Relaxed structures from a DFT study of interstitial O near the interface of SiO2 on Si0.75Ge0.25(110) strained to Si

They can include metastable forms and reference structures, such as a clean host or a free molecule. Learned potentials proposed many of the starting structures, and made any amorphous part.

A periodic cell (Ge48H12O146Si256), relaxed in HSE06:
462
Lattice="10.8886 11.5491 0 -10.8886 11.5491 0 -0.1192 0.8476 31.2664" pbc="T T T"
Si 1.511 4.098 0.555
Si -2.923 6.085 0.641
Si -9.389 11.873 0.643
Si 1.499 11.873 0.643
Si 1.511 15.647 0.555
Si -2.923 17.634 0.641
Si 2.863 6.042 0.684
Si 1.467 7.905 0.666
Si -8.159 9.884 0.727
Si 2.729 9.884 0.727
Si -2.953 13.72 0.655
Si 7.936 13.72 0.655
Si 2.863 17.591 0.684
Si 1.467 19.454 0.666
Si -2.824 9.944 0.812
Si 8.064 9.944 0.812
Si -7.987 13.756 0.791
Si 2.902 13.756 0.791
Si -4.18 8.039 0.851
Si 6.709 8.039 0.851
Si -4.259 11.777 0.869
Si 6.629 11.777 0.869
Si -4.203 15.691 0.853
Si 6.686 15.691 0.853
Si 0.001 0.308 2.518
Si -1.391 2.208 2.47
Si 0.018 4.127 2.461
Si -1.395 6.028 2.472
Si 0.001 11.857 2.518
Si -1.391 13.758 2.47
Si 0.018 15.676 2.461
Si -1.395 17.577 2.472
Ge 0.014 7.956 2.58
Si -1.35 9.93 2.621
Ge 0.014 19.505 2.58
Si -1.35 21.479 2.621
Si 4.027 6.05 2.718
Si -6.899 9.909 2.711
Si 3.99 9.909 2.711
Si 4.027 17.599 2.718
Ge -5.496 7.998 2.804
Ge 5.393 7.998 2.804
Si -5.543 11.801 2.796
Si 5.346 11.801 2.796
Si -6.839 13.734 2.801
Si 4.049 13.734 2.801
Ge -5.484 15.678 2.825
Ge 5.404 15.678 2.825
Si 1.283 4.166 4.492
Si -2.687 6.048 4.499
Si -9.655 11.822 4.549
Si 1.234 11.822 4.549
Si -2.729 13.747 4.471
Si 8.16 13.747 4.471
Si 1.283 15.715 4.492
Si -2.687 17.597 4.499
Si 2.667 6.051 4.607
Si 1.299 7.946 4.618
Ge -8.245 9.906 4.649
Ge -2.703 9.909 4.604
Ge 2.643 9.906 4.649
Ge 8.185 9.909 4.604
Si -4.103 11.843 4.623
Si 6.786 11.843 4.623
Si 2.667 17.6 4.607
Si 1.299 19.495 4.618
Si -4.062 7.948 4.678
Si 6.827 7.948 4.678
Ge -8.28 13.753 4.652
Ge 2.608 13.753 4.652
Si -4.028 15.684 4.67
Si 6.86 15.684 4.67
Si -0.039 0.245 6.513
Ge -1.423 2.17 6.482
Ge -0.022 4.154 6.496
Si 4.082 6.046 6.504
Si -1.392 6.092 6.466
Si -0.039 11.794 6.513
Ge -1.424 13.719 6.482
Ge -0.022 15.703 6.496
Si -1.392 17.642 6.466
Si 4.082 17.595 6.504
Si -5.455 7.974 6.573
Si -0.027 7.982 6.553
Si 5.434 7.974 6.573
Si -6.803 9.902 6.569
Si -1.377 9.891 6.582
Si 4.085 9.902 6.569
Si -5.429 11.81 6.563
Si 5.46 11.81 6.563
Ge -6.812 13.759 6.593
Ge 4.077 13.759 6.593
Si -5.419 15.698 6.559
Si 5.47 15.698 6.559
Si -0.027 19.531 6.553
Si -1.377 21.44 6.582
Ge -2.767 6.066 8.421
Ge -2.767 17.615 8.421
Si 1.335 4.11 8.48
Ge 2.717 6.054 8.471
Si -4.142 8.011 8.525
Si 1.337 8.001 8.475
Si 6.747 8.011 8.525
Si -8.149 9.876 8.502
Si -2.744 9.901 8.496
Si 2.739 9.876 8.502
Si 8.145 9.9 8.496
Ge -9.542 11.819 8.471
Si -4.097 11.818 8.49
Ge 1.346 11.819 8.471
Si 6.792 11.818 8.49
Si -2.765 13.741 8.468
Si 8.124 13.741 8.468
Si -8.187 13.773 8.532
Si 2.701 13.773 8.532
Si -4.115 15.653 8.493
Si 1.335 15.659 8.48
Si 6.774 15.653 8.493
Ge 2.717 17.604 8.471
Si 1.337 19.55 8.475
Si -1.4 2.19 10.389
Si -0.011 4.086 10.406
Ge -1.342 6.066 10.394
Si 4.078 6.09 10.426
Si 0.019 8.025 10.428
Si -1.376 9.903 10.409
Ge -5.485 11.816 10.443
Si -0.036 11.822 10.435
Ge 5.404 11.816 10.443
Si -1.4 13.739 10.389
Si -0.011 15.635 10.406
Ge -1.342 17.615 10.394
Si 4.078 17.639 10.426
Si 0.019 19.574 10.428
Si -1.376 21.452 10.409
Si -0.036 23.371 10.435
Si -5.459 7.989 10.478
Si 5.43 7.989 10.478
Si -6.855 9.862 10.468
Si 4.034 9.862 10.468
Si -6.879 13.753 10.464
Si 4.009 13.753 10.464
Ge -5.473 15.675 10.457
Ge 5.415 15.675 10.457
Si 1.319 4.103 12.346
Ge 2.676 6.069 12.348
Si -2.756 13.744 12.314
Si 8.133 13.744 12.314
Si 1.319 15.652 12.346
Ge 2.676 17.618 12.348
Ge -2.752 6.056 12.379
Si -4.144 7.995 12.432
Si 1.308 8.025 12.401
Si 6.745 7.995 12.432
Si -8.181 9.902 12.414
Ge -2.726 9.902 12.383
Si 2.708 9.902 12.414
Ge 8.162 9.903 12.383
Si -9.544 11.806 12.352
Si -4.113 11.838 12.398
Si 1.345 11.806 12.352
Si 6.776 11.838 12.398
Si -8.212 13.737 12.39
Si 2.676 13.737 12.39
Si -4.105 15.645 12.407
Si 6.784 15.645 12.407
Ge -2.752 17.606 12.379
Si 1.308 19.574 12.401
Ge -1.364 2.219 14.243
Ge -1.364 13.768 14.243
Si 0.011 4.156 14.29
Si -1.355 6.067 14.301
Ge 4.102 6.069 14.325
Si -0.026 7.982 14.347
Si -5.47 11.828 14.317
Ge 0.019 11.782 14.341
Si 5.419 11.828 14.317
Si -6.832 13.722 14.293
Si 4.057 13.722 14.293
Si -5.465 15.622 14.32
Si 5.424 15.622 14.32
Si 0.011 15.705 14.29
Si -1.355 17.616 14.301
Ge 4.102 17.618 14.325
Si -0.026 19.531 14.347
Ge 0.018 23.331 14.341
Si -5.461 8.038 14.389
Si 5.427 8.038 14.389
Si -6.856 9.922 14.382
Si -1.402 9.865 14.371
Si 4.033 9.922 14.382
Si -1.402 21.414 14.371
Si 1.462 4.101 16.144
Si 1.462 15.65 16.144
Ge -2.811 6.059 16.188
Si -4.13 11.827 16.244
Si 6.758 11.827 16.244
Si -8.107 13.721 16.249
Si 2.782 13.721 16.249
Si -4.145 15.64 16.249
Si 6.743 15.64 16.249
Ge -2.811 17.608 16.188
Si 2.731 6.038 16.261
Si -2.811 9.909 16.254
Si 8.077 9.909 16.254
Si -9.528 11.852 16.325
Si 1.36 11.852 16.325
Ge -2.685 13.744 16.261
Ge 8.204 13.744 16.261
Si 2.731 17.587 16.261
Si -4.199 8.021 16.386
Ge 1.305 7.974 16.358
Si 6.69 8.021 16.386
Si -8.178 9.926 16.366
Si 2.711 9.926 16.366
Ge 1.305 19.523 16.358
Si -1.369 5.94 18.043
Si -1.369 17.489 18.043
Si 0.195 4.199 18.06
Si 0.195 15.749 18.06
Si -1.214 2.331 18.167
Si 4.042 5.983 18.197
Si -0.231 7.978 18.242
Si -1.478 9.978 18.162
Si -5.435 11.796 18.199
Si -0.028 11.817 18.247
Si 5.454 11.796 18.199
Si -6.767 13.73 18.195
Si 4.121 13.73 18.195
Si -1.214 13.88 18.167
Si -5.437 15.654 18.216
Si 5.452 15.654 18.216
Si 4.042 17.532 18.197
Si -0.231 19.527 18.242
Si -1.478 21.528 18.162
Si -0.029 23.366 18.247
Si -5.606 7.947 18.364
Si 5.282 7.947 18.364
Si -6.89 9.978 18.369
Si 3.999 9.978 18.369
O -2.282 5.498 19.346
O -2.282 17.047 19.346
H -7.689 13.722 19.368
H 3.2 13.722 19.368
O -2.244 14.301 19.383
O 8.645 14.301 19.383
O 1.047 4.344 19.478
O -4.458 11.73 19.523
O 6.431 11.73 19.523
O 1.047 15.893 19.478
O 3.12 5.963 19.556
O -2.355 10.127 19.553
O 8.534 10.127 19.553
O -10.033 11.593 19.615
O 0.856 11.593 19.615
O -4.491 15.647 19.571
O 6.398 15.647 19.571
O 3.12 17.512 19.556
O -7.762 10.29 19.744
O 3.126 10.29 19.744
O -4.8 7.685 19.796
O 6.088 7.685 19.796
Si -2.917 4.124 19.924
Si -2.917 15.673 19.924
Si 1.917 5.337 20.421
Si 1.918 16.886 20.421
Si 0.287 7.929 20.519
Si -3.463 10.87 20.455
Si 7.425 10.87 20.455
Si 0.287 19.479 20.519
Si -9.115 10.659 20.57
Si 1.773 10.66 20.57
O 1.029 6.559 20.988
O 1.084 9.261 20.98
O 1.029 18.108 20.988
O 1.084 20.81 20.98
H -1.027 7.959 21.185
H -1.027 19.508 21.185
Si -4.775 8.199 21.323
Si 6.114 8.199 21.323
O -4.232 9.721 21.292
O 6.657 9.721 21.292
O -2.621 4.131 21.485
O -2.814 11.906 21.509
O 8.074 11.906 21.509
O -2.621 15.681 21.485
O 2.496 4.517 21.673
O 2.496 16.066 21.673
O -8.934 11.469 21.944
O 1.955 11.469 21.944
O -6.25 8.23 22.003
O 4.639 8.23 22.003
O -3.894 7.227 22.293
O -3.894 18.776 22.293
O -7.811 13.656 22.582
O 3.078 13.656 22.582
O -5.944 15.521 22.572
O 4.944 15.521 22.572
Si -7.539 15.239 22.737
Si 3.35 15.239 22.737
Si -2.171 4.602 22.939
Si -2.171 16.151 22.939
O -1.708 6.16 23.01
Si -3.192 12.383 23.006
Si 7.697 12.383 23.006
O -4.282 13.564 23.016
O 6.607 13.564 23.016
O -1.707 17.709 23.01
Si -8.816 12.531 23.153
Si 2.072 12.531 23.153
O -0.937 3.714 23.451
Si -2.784 7.277 23.489
O -0.937 15.263 23.451
Si -2.784 18.826 23.489
O 0.697 1.688 23.635
Si -6.432 8.347 23.608
Si 4.456 8.347 23.608
O 0.697 13.237 23.635
Si -4.81 14.966 23.6
Si 6.078 14.966 23.6
O -2.462 8.868 23.662
O -2.462 20.417 23.662
O -3.531 4.385 23.811
O -3.872 11.159 23.775
O 7.016 11.159 23.775
O -1.86 12.819 23.779
O 9.028 12.819 23.779
O -3.531 15.934 23.811
O -7.661 9.303 23.979
O 3.228 9.303 23.979
Si -0.687 2.289 24.18
O 4.108 6.88 24.216
O -5.052 8.915 24.249
O 5.836 8.915 24.249
Si -0.687 13.839 24.18
O 4.108 18.429 24.216
O 2.935 4.058 24.267
O 2.935 15.607 24.267
Si -3.651 9.714 24.409
Si 7.237 9.714 24.409
O -8.211 11.787 24.461
O 2.677 11.787 24.461
H 0.399 9.196 24.831
O 0.805 10.062 24.836
H 0.399 20.745 24.831
O 0.805 21.611 24.836
Si -8.49 10.275 24.972
Si 2.399 10.275 24.972
O -5.55 14.827 25.042
O 5.339 14.827 25.042
O -3.048 6.853 25.051
O -3.048 18.402 25.051
Si -6.994 15.356 25.556
Si 3.895 15.356 25.556
Si 3.608 6.708 25.75
Si 3.608 18.257 25.75
O -0.773 2.541 25.785
O -0.773 14.09 25.785
O 2.007 6.965 25.865
O 2.007 18.514 25.865
O -3.286 9.938 25.965
O 7.603 9.938 25.965
O -0.592 7.154 26.14
O -0.592 18.703 26.14
O -1.819 4.887 26.342
O 4.005 5.242 26.302
Si -2.073 6.481 26.292
O -1.818 16.436 26.342
O 4.005 16.791 26.302
Si -2.073 18.03 26.292
O -8.001 10.032 26.502
O 2.888 10.032 26.502
H -4.219 12.267 26.479
H 6.669 12.267 26.479
O -7.629 14.247 26.523
O 3.26 14.247 26.523
O -6.515 7.848 26.584
O 4.374 7.848 26.584
Si 0.811 7.045 26.946
Si 0.811 18.594 26.946
Si -1.42 3.448 26.959
Si -4.108 10.902 26.99
Si 6.78 10.902 26.99
Si -1.42 14.997 26.959
O -5.561 10.271 27.196
O 5.327 10.271 27.196
Si -6.803 9.277 27.284
Si 4.086 9.277 27.284
O -2.75 7.041 27.643
O -2.746 14.361 27.647
O 8.143 14.361 27.647
O -2.75 18.59 27.643
O -9.495 12.865 27.819
O 1.394 12.865 27.819
O 0.891 5.781 27.918
O 1.008 8.322 27.899
O 0.891 17.33 27.918
O 1.008 19.872 27.899
Si -8.225 13.846 27.955
Si 2.664 13.846 27.955
O -0.394 3.603 28.203
O -0.394 15.152 28.203
O -3.387 10.903 28.434
O 7.502 10.903 28.434
O -1.002 12.042 28.574
O 9.887 12.042 28.574
O 2.187 3.645 28.718
O -1.195 9.446 28.736
O 2.187 15.194 28.718
O -1.195 20.995 28.736
Si 0.805 4.473 28.832
O -7.02 8.889 28.844
O 3.868 8.889 28.844
O -7.125 13.063 28.847
O 3.764 13.063 28.847
Si 0.805 16.022 28.832
O -3.496 4.964 28.944
O -3.496 16.513 28.944
Si -3.458 6.56 29.005
Si -10.33 12.132 28.985
Si 0.558 12.132 28.985
Si -3.42 14.918 29.012
Si 7.469 14.918 29.012
Si -3.458 18.109 29.005
O -4.965 7.149 29.093
Si 0.367 9.197 29.076
O 1.126 10.624 29.148
Si -1.946 10.832 29.104
Si 8.943 10.832 29.104
O -4.941 14.408 29.105
O 5.948 14.408 29.105
O -4.965 18.698 29.093
Si 0.366 20.746 29.076
O 1.126 22.173 29.148
Si -6.119 7.994 29.855
Si 4.769 7.994 29.855
Si -6.078 13.634 29.933
Si 4.811 13.634 29.933
O -2.573 6.993 30.304
O -2.57 14.481 30.332
O 8.319 14.481 30.332
O -2.573 18.542 30.304
O 0.562 4.858 30.383
O -10.21 12.881 30.415
O 0.679 12.881 30.415
O 0.562 16.407 30.383
O 0.492 8.525 30.536
O 0.492 20.075 30.536
O 3.781 6.993 30.66
O -2.047 10.923 30.706
O 8.841 10.923 30.706
O 3.781 18.542 30.66
O -5.37 12.475 30.804
O 5.519 12.475 30.804
O -5.373 9 30.871
O 5.515 9.001 30.871
H -7.327 10.754 30.86
H 3.561 10.754 30.86
O -6.893 14.611 30.929
O 3.995 14.611 30.929
H -5.299 16.579 31.005
H 5.59 16.579 31.005

A periodic cell (Ge48H12O147Si256), relaxed in HSE06:
463
Lattice="10.8886 11.5491 0 -10.8886 11.5491 0 -0.1192 0.8476 31.2664" pbc="T T T"
Si 1.508 4.093 0.552
Si -2.92 6.083 0.644
Si -9.391 11.871 0.643
Si 1.506 11.875 0.645
Si 7.939 13.717 0.646
Si 1.513 15.647 0.551
Si -2.925 17.63 0.638
Si 2.858 6.038 0.686
Si 1.468 7.905 0.668
Si -8.161 9.882 0.726
Si 2.732 9.884 0.729
Si -2.954 13.716 0.66
Si 2.864 17.59 0.686
Si 1.467 19.45 0.656
Si 6.706 8.035 0.848
Si -2.821 9.944 0.817
Si 8.061 9.94 0.807
Si -7.988 13.753 0.792
Si 2.908 13.759 0.787
Si -4.175 8.039 0.855
Si -4.261 11.773 0.874
Si 6.629 11.776 0.859
Si -4.204 15.687 0.854
Si 6.689 15.689 0.851
Si -0.001 0.306 2.518
Si -1.392 2.207 2.468
Si 0.016 4.125 2.461
Si -1.394 6.028 2.474
Si 0.004 11.857 2.518
Si -1.39 13.756 2.473
Si 0.018 15.675 2.458
Si -1.396 17.576 2.469
Ge 0.014 7.956 2.582
Si -1.348 9.931 2.626
Ge 0.012 19.504 2.572
Si -1.353 21.477 2.617
Si 4.024 6.048 2.72
Si -6.902 9.907 2.712
Si 3.992 9.909 2.711
Si 4.028 17.599 2.719
Ge -5.495 7.999 2.806
Ge 5.391 7.996 2.803
Si -5.546 11.799 2.8
Si 5.348 11.802 2.791
Si -6.841 13.732 2.803
Si 4.052 13.735 2.798
Ge -5.486 15.677 2.826
Ge 5.407 15.678 2.824
Si 1.281 4.165 4.492
Si -2.687 6.049 4.5
Si 1.235 11.823 4.55
Si -2.731 13.747 4.472
Si 8.159 13.747 4.47
Si 1.282 15.715 4.489
Si -2.688 17.597 4.498
Si 2.665 6.05 4.608
Si 1.299 7.947 4.619
Ge -2.704 9.911 4.607
Ge 2.644 9.907 4.649
Ge 8.184 9.908 4.602
Si -9.657 11.821 4.551
Si -4.105 11.843 4.626
Si 6.785 11.843 4.621
Ge 2.609 13.754 4.649
Si 2.666 17.601 4.605
Si 1.295 19.495 4.614
Si -4.063 7.95 4.68
Si 6.825 7.947 4.677
Ge -8.249 9.905 4.651
Ge -8.283 13.752 4.654
Si -4.03 15.684 4.672
Si 6.861 15.685 4.671
Si -0.042 0.245 6.516
Ge -1.425 2.171 6.482
Ge -0.024 4.155 6.497
Si 4.079 6.047 6.505
Si -1.393 6.095 6.467
Si -0.039 11.796 6.514
Ge -1.426 13.72 6.483
Ge -0.024 15.704 6.493
Si -1.394 17.642 6.466
Si 4.08 17.597 6.502
Si -5.457 7.976 6.574
Si -0.029 7.984 6.555
Si 5.432 7.975 6.573
Si -6.807 9.903 6.573
Si -1.377 9.893 6.585
Si 4.085 9.903 6.569
Si -5.432 11.81 6.566
Si 5.458 11.811 6.561
Ge -6.815 13.76 6.597
Ge 4.076 13.761 6.593
Si -5.421 15.698 6.561
Si 5.468 15.7 6.56
Si -0.03 19.532 6.551
Si -1.379 21.441 6.581
Ge -2.77 6.069 8.422
Ge -2.769 17.616 8.423
Si 1.332 4.112 8.482
Ge 2.714 6.057 8.473
Si -4.145 8.015 8.526
Si 1.335 8.005 8.477
Si 6.745 8.011 8.525
Si -8.154 9.878 8.508
Si -2.746 9.904 8.498
Si 2.738 9.878 8.502
Si 8.141 9.903 8.495
Ge -9.547 11.82 8.476
Si -4.101 11.819 8.493
Ge 1.345 11.822 8.473
Si 6.789 11.82 8.488
Si -2.768 13.742 8.468
Si 8.121 13.744 8.467
Si -8.191 13.775 8.537
Si 2.7 13.776 8.533
Si -4.118 15.654 8.496
Si 1.332 15.661 8.477
Si 6.771 15.657 8.496
Ge 2.714 17.606 8.468
Si 1.334 19.552 8.476
Si -1.404 2.194 10.389
Si -0.015 4.089 10.408
Ge -1.344 6.069 10.393
Si 4.074 6.091 10.429
Si 0.015 8.03 10.43
Si -1.38 9.909 10.412
Ge -5.491 11.818 10.446
Si -0.037 11.825 10.436
Ge 5.401 11.82 10.441
Si -1.404 13.74 10.389
Si -0.015 15.636 10.403
Ge -1.345 17.616 10.397
Si 4.076 17.643 10.422
Si 0.012 19.579 10.428
Si -1.382 21.456 10.409
Si -0.041 23.374 10.441
Si -5.463 7.995 10.478
Si 5.427 7.99 10.478
Si -6.862 9.866 10.478
Si 4.033 9.865 10.468
Si -6.884 13.755 10.471
Si 4.009 13.757 10.466
Ge -5.477 15.677 10.46
Ge 5.415 15.68 10.462
Si 1.315 4.104 12.35
Ge 2.67 6.07 12.349
Si -2.763 13.745 12.313
Si 8.132 13.75 12.316
Si 1.319 15.654 12.34
Ge 2.664 17.627 12.334
Ge -2.753 6.062 12.377
Si -4.144 8.001 12.429
Si 1.306 8.029 12.402
Si 6.74 7.995 12.433
Si -8.188 9.908 12.429
Ge -2.73 9.912 12.387
Si 2.707 9.905 12.413
Ge 8.154 9.907 12.381
Si -9.555 11.81 12.364
Si -4.126 11.844 12.406
Si 1.347 11.81 12.352
Si 6.774 11.845 12.395
Si -8.218 13.74 12.399
Si 2.68 13.741 12.395
Si -4.11 15.647 12.412
Si 6.781 15.652 12.417
Ge -2.755 17.607 12.383
Si 1.298 19.582 12.403
Ge -1.366 13.769 14.236
Ge -1.375 2.227 14.251
Si 0.005 4.162 14.293
Si -1.353 6.073 14.295
Ge 4.091 6.065 14.329
Si -0.024 7.99 14.349
Si -5.487 11.836 14.327
Ge 0.025 11.79 14.343
Si 5.425 11.826 14.317
Si -6.85 13.735 14.313
Si 4.066 13.726 14.299
Si -5.468 15.625 14.327
Si 5.408 15.645 14.325
Si 0.009 15.705 14.28
Si -1.357 17.617 14.305
Ge 4.084 17.633 14.309
Si -0.039 19.541 14.347
Si -5.463 8.041 14.382
Si 5.42 8.031 14.389
Si -6.858 9.919 14.399
Si -1.399 9.873 14.372
Si 4.037 9.925 14.378
Si -1.414 21.417 14.369
Ge 0.011 23.333 14.36
Si 1.461 15.648 16.128
Si 1.417 4.121 16.178
Ge -2.809 6.064 16.174
Si -2.812 9.913 16.25
Si -4.132 11.832 16.241
Si 6.758 11.819 16.249
Ge 8.143 13.774 16.233
Ge -2.8 17.605 16.202
Si 2.691 17.612 16.226
Si 2.723 6.037 16.27
Si 8.074 9.89 16.257
Si -9.499 11.84 16.323
Si 1.374 11.866 16.325
Si -8.129 13.745 16.275
Ge -2.689 13.745 16.252
Si 2.803 13.733 16.261
Si -4.146 15.642 16.256
Si 6.701 15.673 16.268
Si -4.191 8.016 16.369
Ge 1.319 7.989 16.353
Si 6.681 8.012 16.383
Si -8.156 9.916 16.404
Si 2.723 9.94 16.364
Ge 1.281 19.54 16.362
Si 0.201 15.7 18.046
Si 0.132 4.31 18.089
Si -1.404 6.066 18.059
Si -1.352 17.439 18.057
Si -1.426 2.587 18.183
Si 4.039 5.983 18.204
Si -0.203 8.04 18.242
Si -1.472 10.007 18.151
Si -5.421 11.807 18.204
Si -0.019 11.826 18.24
Si 5.467 11.807 18.209
Si -6.772 13.732 18.207
Si 4.14 13.748 18.223
Si -1.223 13.861 18.156
Si -5.438 15.653 18.226
Si 5.379 15.741 18.236
Si 3.963 17.584 18.166
Si -1.483 21.396 18.165
Si -0.209 19.451 18.289
Si 0.106 23.079 18.27
Si -5.574 7.927 18.352
Si 5.277 7.95 18.364
Si -6.813 9.95 18.4
Si 4.004 9.992 18.375
O -0.749 1.257 18.801
O 8.328 14.598 19.241
O -2.362 5.744 19.37
H -7.683 13.718 19.389
H 3.204 13.707 19.383
O -2.25 14.277 19.375
O -2.282 17.019 19.352
O 1.01 4.381 19.495
O -2.345 10.145 19.545
O -9.812 11.188 19.515
O 6.463 11.732 19.516
O -4.443 11.754 19.527
O 1.085 15.796 19.451
O 3.019 17.583 19.517
O 3.118 5.956 19.564
O 8.546 10.096 19.553
O 0.855 11.601 19.614
O -4.494 15.632 19.582
O 6.226 15.982 19.642
O 3.124 10.298 19.745
O -4.785 7.673 19.793
O 6.089 7.682 19.792
Si -3.078 4.407 19.935
O -7.516 10.16 19.893
Si -2.917 15.646 19.929
Si 1.91 5.351 20.434
Si 7.448 10.86 20.448
Si 1.904 16.824 20.4
Si 0.294 7.953 20.528
Si -3.451 10.882 20.453
Si -8.93 10.456 20.636
Si 1.775 10.675 20.573
Si 0.34 19.401 20.573
O 1.042 6.587 21.002
O 1.086 9.282 21
O 0.925 17.95 21.015
O 1.314 20.596 21.088
H -1.026 7.972 21.183
Si -4.74 8.195 21.316
Si 6.113 8.2 21.318
O -4.216 9.722 21.279
O 6.657 9.721 21.282
H -0.959 19.575 21.25
O -2.674 4.276 21.465
O -2.797 11.906 21.513
O 8.098 11.885 21.512
O -2.608 15.646 21.487
O 2.57 16.026 21.619
O 2.483 4.51 21.675
O 1.96 11.491 21.943
O -6.203 8.204 22.019
O 4.637 8.231 21.996
O -8.929 11.387 21.952
O -3.831 7.237 22.278
O -3.899 18.775 22.287
O -7.833 13.626 22.53
O 3.119 13.645 22.605
O -5.956 15.485 22.56
O 4.988 15.514 22.574
Si -7.551 15.207 22.719
Si 3.394 15.23 22.727
Si -2.165 4.618 22.937
Si -2.174 16.145 22.938
Si -3.173 12.379 23.01
Si 7.707 12.36 23.006
O -4.269 13.553 23.022
O 6.644 13.563 23.013
O -1.717 17.704 22.997
O -1.664 6.16 23.064
Si -8.814 12.495 23.13
Si 2.087 12.538 23.163
O -0.949 3.66 23.363
Si -2.748 7.29 23.5
O -0.939 15.268 23.467
Si -2.79 18.821 23.485
O 0.688 1.641 23.602
Si -6.386 8.336 23.62
Si 4.45 8.34 23.601
O 0.718 13.26 23.64
Si -4.813 14.954 23.592
Si 6.108 14.956 23.612
O -2.419 8.878 23.678
O -2.467 20.414 23.654
O -3.5 4.371 23.838
O 6.998 11.146 23.764
O -3.852 11.154 23.778
O -1.839 12.815 23.78
O 9.037 12.766 23.801
O -3.545 15.938 23.795
O -7.598 9.322 23.973
O 3.223 9.297 23.972
Si -0.687 2.267 24.149
O 4.097 6.872 24.204
O 5.831 8.901 24.248
Si -0.674 13.843 24.187
O 2.966 15.625 24.246
O 4.131 18.427 24.227
H 0.455 21.099 24.159
O 2.924 4.004 24.253
O -5.004 8.897 24.263
Si -3.615 9.715 24.424
Si 7.229 9.704 24.406
O -8.214 11.773 24.449
O 2.676 11.778 24.468
H 0.391 9.192 24.834
O 0.802 10.056 24.835
Si -8.452 10.256 24.98
Si 2.396 10.264 24.971
O -5.551 14.817 25.035
O 5.353 14.811 25.045
O -3.056 18.397 25.044
O 0.867 21.419 24.961
O -3.048 6.87 25.057
Si -7 15.334 25.545
Si 3.908 15.356 25.546
O -0.763 2.566 25.748
Si 3.601 6.697 25.739
O -0.766 14.085 25.793
Si 3.612 18.247 25.754
O 2.002 6.965 25.86
O 2.013 18.487 25.853
O 7.598 9.935 25.958
O -3.252 9.953 25.977
O -0.592 7.165 26.145
O -0.605 18.672 26.137
O -1.813 4.897 26.334
O 3.986 5.225 26.28
Si -2.072 6.49 26.295
O -1.854 16.418 26.333
O 4.027 16.784 26.302
Si -2.084 18.016 26.288
O 2.889 10.015 26.499
O -7.967 10.064 26.513
H -4.232 12.263 26.482
H 6.657 12.258 26.481
O -7.622 14.227 26.522
O 3.253 14.248 26.503
O -6.524 7.845 26.593
O 4.373 7.83 26.579
Si -1.411 3.454 26.94
Si 0.812 7.05 26.948
Si 0.807 18.608 26.919
Si -4.093 10.903 27
Si 6.776 10.892 26.99
Si -1.423 14.994 26.962
O -5.529 10.24 27.212
O 5.328 10.252 27.198
Si -6.792 9.274 27.297
Si 4.086 9.259 27.281
O -2.747 7.047 27.648
O 8.155 14.365 27.634
O -2.766 18.58 27.637
O -2.739 14.344 27.658
O -9.497 12.864 27.82
O 1.398 12.871 27.816
O 0.895 5.787 27.92
O 1.013 8.327 27.899
Si 2.665 13.857 27.942
O 0.894 17.356 27.919
O 1.016 19.885 27.872
Si -8.223 13.838 27.956
O -0.381 3.602 28.181
O -0.394 15.171 28.198
O -3.377 10.923 28.445
O 7.503 10.894 28.43
O -0.992 12.05 28.582
O 9.886 12.037 28.573
O 2.194 3.645 28.709
O -1.189 9.455 28.739
O 2.189 15.208 28.699
O -1.192 20.988 28.733
Si 0.811 4.471 28.824
O 3.864 8.871 28.84
O 3.77 13.078 28.832
Si 0.81 16.042 28.82
O -3.485 4.964 28.939
O -7.019 8.888 28.855
O -7.126 13.056 28.852
O -3.493 16.501 28.949
Si -3.454 6.56 29.008
Si -10.332 12.129 28.986
Si 0.569 12.138 28.986
Si -3.416 14.906 29.018
Si 7.481 14.917 29.002
Si -3.461 18.098 29.004
O -4.962 7.146 29.097
Si 0.373 9.203 29.076
O 1.136 10.629 29.148
Si -1.935 10.841 29.113
Si 8.945 10.823 29.101
O -4.939 14.398 29.108
O 5.959 14.408 29.097
O -4.971 18.681 29.096
Si 0.374 20.741 29.059
O 1.128 22.172 29.148
Si -6.115 7.991 29.861
Si 4.766 7.982 29.855
Si -6.078 13.628 29.937
Si 4.815 13.641 29.923
O -2.57 6.992 30.308
O -2.569 14.471 30.34
O 8.328 14.48 30.325
O -2.577 18.538 30.301
O 0.563 4.848 30.377
O -10.212 12.88 30.416
O 0.692 12.886 30.416
O 0.57 16.411 30.377
O 0.496 8.53 30.536
O 0.506 20.065 30.519
O 3.778 6.985 30.664
O -2.037 10.927 30.716
O 8.841 10.915 30.703
O 3.788 18.538 30.667
O -5.372 12.47 30.811
O 5.517 12.478 30.796
O -5.368 8.999 30.874
O 5.512 8.992 30.867
H -7.326 10.754 30.863
H 3.565 10.751 30.862
O -6.894 14.607 30.931
O 3.999 14.615 30.922
H -5.301 16.572 31.007
H 5.593 16.58 31.003
